Relaxed crystal structures

W4ReN3 (P3m1), relaxed in r2SCAN:
{"group": "P3m1", "cell": {"a": 2.869, "c": 12.887}, "sites": [["W", "1a", 0, 0, 0], ["N", "1b", "1/3", "2/3", 0.1086], ["W", "1a", 0, 0, 0.2211], ["W", "1b", "1/3", "2/3", 0.3958], ["N", "1a", 0, 0, 0.5027], ["Re", "1b", "1/3", "2/3", 0.6158], ["W", "1a", 0, 0, 0.7774], ["N", "1b", "1/3", "2/3", 0.8939]]}

Mo4ReN3 (P3m1), relaxed in r2SCAN:
{"group": "P3m1", "cell": {"a": 2.865, "c": 12.792}, "sites": [["Mo", "1a", 0, 0, 0], ["N", "1b", "1/3", "2/3", 0.1094], ["Mo", "1a", 0, 0, 0.2197], ["Mo", "1b", "1/3", "2/3", 0.3954], ["N", "1a", 0, 0, 0.5043], ["Re", "1b", "1/3", "2/3", 0.6149], ["Mo", "1a", 0, 0, 0.7786], ["N", "1b", "1/3", "2/3", 0.8938]]}

TaMo4N3 (P-6m2), relaxed in r2SCAN:
{"group": "P-6m2", "cell": {"a": 2.878, "c": 13.075}, "sites": [["Ta", "1a", 0, 0, 0], ["N", "2h", "1/3", "2/3", 0.1106], ["Mo", "2g", 0, 0, 0.2179], ["Mo", "2h", "1/3", "2/3", 0.3934], ["N", "1b", 0, 0, 0.5]]}

MoRe4N3 (P-6m2), relaxed in r2SCAN:
{"group": "P-6m2", "cell": {"a": 2.844, "c": 12.657}, "sites": [["Mo", "1a", 0, 0, 0], ["N", "2h", "1/3", "2/3", 0.1101], ["Re", "2g", 0, 0, 0.2249], ["Re", "2h", "1/3", "2/3", 0.3882], ["N", "1b", 0, 0, 0.5]]}

VRe4N3 (P-6m2), relaxed in r2SCAN:
{"group": "P-6m2", "cell": {"a": 2.821, "c": 12.418}, "sites": [["V", "1a", 0, 0, 0], ["N", "2h", "1/3", "2/3", 0.1032], ["Re", "2g", 0, 0, 0.2191], ["Re", "2h", "1/3", "2/3", 0.3855], ["N", "1b", 0, 0, 0.5]]}

NbRe4N3 (P-6m2), relaxed in r2SCAN:
{"group": "P-6m2", "cell": {"a": 2.872, "c": 12.624}, "sites": [["Nb", "1a", 0, 0, 0], ["N", "2h", "1/3", "2/3", 0.1138], ["Re", "2g", 0, 0, 0.2269], ["Re", "2h", "1/3", "2/3", 0.3886], ["N", "1b", 0, 0, 0.5]]}

CrRe4N3 (P-6m2), relaxed in revTPSS:
{"group": "P-6m2", "cell": {"a": 2.799, "c": 12.417}, "sites": [["Cr", "1a", 0, 0, 0], ["N", "2h", "1/3", "2/3", 0.1014], ["Re", "2g", 0, 0, 0.2166], ["Re", "2h", "1/3", "2/3", 0.3849], ["N", "1b", 0, 0, 0.5]]}

MoRe4N3 (P63/mmc), relaxed in r2SCAN:
{"group": "P6_3/mmc", "cell": {"a": 2.836, "c": 25.351}, "sites": [["Mo", "2a", 0, 0, 0], ["N", "4f", "1/3", "2/3", 0.0576], ["Re", "4e", 0, 0, 0.1121], ["Re", "4f", "1/3", "2/3", 0.1941], ["N", "2b", 0, 0, 0.25]]}

TiRe4N3 (P-6m2), relaxed in revTPSS:
{"group": "P-6m2", "cell": {"a": 2.829, "c": 12.535}, "sites": [["Ti", "1a", 0, 0, 0], ["N", "2h", "1/3", "2/3", 0.111], ["Re", "2g", 0, 0, 0.2221], ["Re", "2h", "1/3", "2/3", 0.387], ["N", "1b", 0, 0, 0.5]]}

TiRe4N3 (P-6m2), relaxed in r2SCAN:
{"group": "P-6m2", "cell": {"a": 2.841, "c": 12.519}, "sites": [["Ti", "1a", 0, 0, 0], ["N", "2h", "1/3", "2/3", 0.1113], ["Re", "2g", 0, 0, 0.2218], ["Re", "2h", "1/3", "2/3", 0.3871], ["N", "1b", 0, 0, 0.5]]}

TiRe4N3 (P63/mmc), relaxed in r2SCAN:
{"group": "P6_3/mmc", "cell": {"a": 2.843, "c": 25}, "sites": [["Ti", "2a", 0, 0, 0], ["N", "4f", "1/3", "2/3", 0.0546], ["Re", "4e", 0, 0, 0.1107], ["Re", "4f", "1/3", "2/3", 0.1934], ["N", "2b", 0, 0, 0.25]]}

VRe4N3 (P63/mmc), relaxed in r2SCAN:
{"group": "P6_3/mmc", "cell": {"a": 2.832, "c": 24.807}, "sites": [["V", "2a", 0, 0, 0], ["N", "4f", "1/3", "2/3", 0.0529], ["Re", "4e", 0, 0, 0.1092], ["Re", "4f", "1/3", "2/3", 0.1929], ["N", "2b", 0, 0, 0.25]]}

TiRe4N3 (P63/mmc), relaxed in r2SCAN:
{"group": "P6_3/mmc", "cell": {"a": 2.865, "c": 49.212}, "sites": [["N", "2a", 0, 0, 0], ["Ti", "4f", "1/3", "2/3", 0.0241], ["N", "4f", "1/3", "2/3", 0.5527], ["Re", "4f", "1/3", "2/3", 0.0805], ["Re", "4f", "1/3", "2/3", 0.6223], ["N", "4f", "1/3", "2/3", 0.1512], ["Re", "4f", "1/3", "2/3", 0.6796], ["Re", "4f", "1/3", "2/3", 0.2214], ["N", "2d", "1/3", "2/3", 0.75]]}
